Relaxed crystal structures

Fe3Al (Fm-3m), relaxed in OFR2:
{"group": "Fm-3m", "cell": {"a": 5.692}, "sites": [["Fe", "4a", 0, 0, 0], ["Fe", "8c", 0.25, 0.25, 0.25], ["Al", "4b", 0.5, 0.5, 0.5]]}
